Relaxed point defects in NaLiBe3O4 (C2/m)

Each is one defect in a periodic cell, named by the atoms that it adds and removes. Nearby atoms may have rearranged, and its site needn't be the most stable one. Unless it was free, the lattice is the bulk crystal's, which may come from another functional.

One O vacancy (Be36Li12Na12O47), relaxed in r2SCAN:
107
Lattice="-4.8442 8.6736 -0.0995 9.6252 0 -5.5741 -19.3767 0 -0.398" pbc="T T T"
Na -12.215 7.262 -6.015
Na -7.374 4.311 -5.911
Na -7.34 7.218 -5.92
Na -2.515 1.447 -5.816
Na 2.42 1.454 -5.718
Na 7.287 1.454 -5.618
O -11.296 2.897 -4.26
O -11.213 0.018 -4.213
O -6.473 0.015 -4.163
O -11.239 5.78 -4.23
O -6.47 5.776 -4.179
O -13.736 1.576 -4.146
O -6.433 2.879 -4.119
O -1.625 2.895 -4.084
O -13.738 4.226 -4.141
O -13.744 7.399 -4.119
O -6.402 8.672 -4.14
Li -12.997 0.009 -3.986
O 3.232 0.002 -3.988
Be -15.316 4.308 -4.012
O -8.894 4.423 -4.021
Li -13.015 5.809 -3.976
O -1.552 5.786 -4.039
O 3.236 5.795 -3.977
O -8.907 7.092 -4.04
Be -15.318 7.28 -3.998
O -4.061 7.348 -3.951
O 0.786 1.323 -3.863
Be -10.421 1.406 -3.86
O -4.069 1.567 -3.94
Li -8.252 2.759 -3.902
O 3.3 2.898 -3.941
O -4.076 4.209 -3.945
Be -10.478 4.367 -3.9
Be -10.485 7.186 -3.904
Li -8.178 8.669 -3.875
Be -5.648 1.48 -3.789
Be -12.932 2.899 -3.848
Be -5.656 4.293 -3.808
O 0.789 4.466 -3.848
Li -3.328 5.776 -3.781
O 0.793 7.113 -3.845
Be -5.639 7.264 -3.816
Be -8.134 0.08 -3.719
Be -0.789 1.407 -3.72
Li 1.52 2.891 -3.692
Be -0.791 4.38 -3.716
Be -8.1 5.765 -3.739
Be -0.786 7.191 -3.718
Be 1.587 0.003 -3.56
Be 4.064 1.489 -3.614
Be -3.263 2.89 -3.645
Be 1.599 5.789 -3.546
Be -16.192 2.899 -2.553
Be -18.653 7.193 -2.472
Be -16.196 8.673 -2.525
Be -13.802 1.488 -2.379
Be -13.807 4.305 -2.371
Li -16.119 5.784 -2.388
Be -11.351 5.783 -2.429
Be -13.81 7.278 -2.359
O -15.381 1.57 -2.254
Li -11.279 2.895 -2.298
Be -6.527 2.886 -2.343
Be -8.967 4.361 -2.27
Be -8.967 7.184 -2.266
Li -6.443 0 -2.206
Be -1.662 0.001 -2.244
Be -8.97 1.411 -2.17
Be -4.122 1.484 -2.156
O -15.384 4.215 -2.241
Be -4.133 4.295 -2.169
Li -6.435 5.783 -2.204
Be -1.662 5.786 -2.235
Be -4.12 7.267 -2.182
O -15.388 7.355 -2.221
O -10.538 1.325 -2.125
Be 0.727 1.41 -2.064
O -17.821 2.892 -2.115
Li -1.592 2.894 -2.117
Be 0.725 4.377 -2.08
O -10.545 4.462 -2.127
O -17.893 5.785 -2.147
O -10.546 7.108 -2.135
Li -1.589 8.671 -2.135
O -12.981 0.005 -2.002
O -0.852 1.325 -1.951
O -5.702 1.568 -2.028
O -13.049 2.895 -2.042
O -5.713 4.208 -2.039
O -12.985 5.791 -1.999
O -5.698 7.352 -2.044
O -8.212 0.013 -1.915
O -8.153 2.875 -1.874
O -0.853 4.462 -1.943
O -8.207 5.776 -1.942
O -0.853 7.109 -1.942
O -8.137 8.672 -1.9
O 1.488 0.001 -1.764
O -3.363 2.894 -1.846
O -3.299 5.784 -1.805
Na -21.789 4.347 -0.453
Na -16.817 1.437 -0.403
Na -12.119 4.337 -0.252
Na -7.271 4.344 -0.155
Na -12.111 7.227 -0.248
Na -7.262 7.233 -0.158
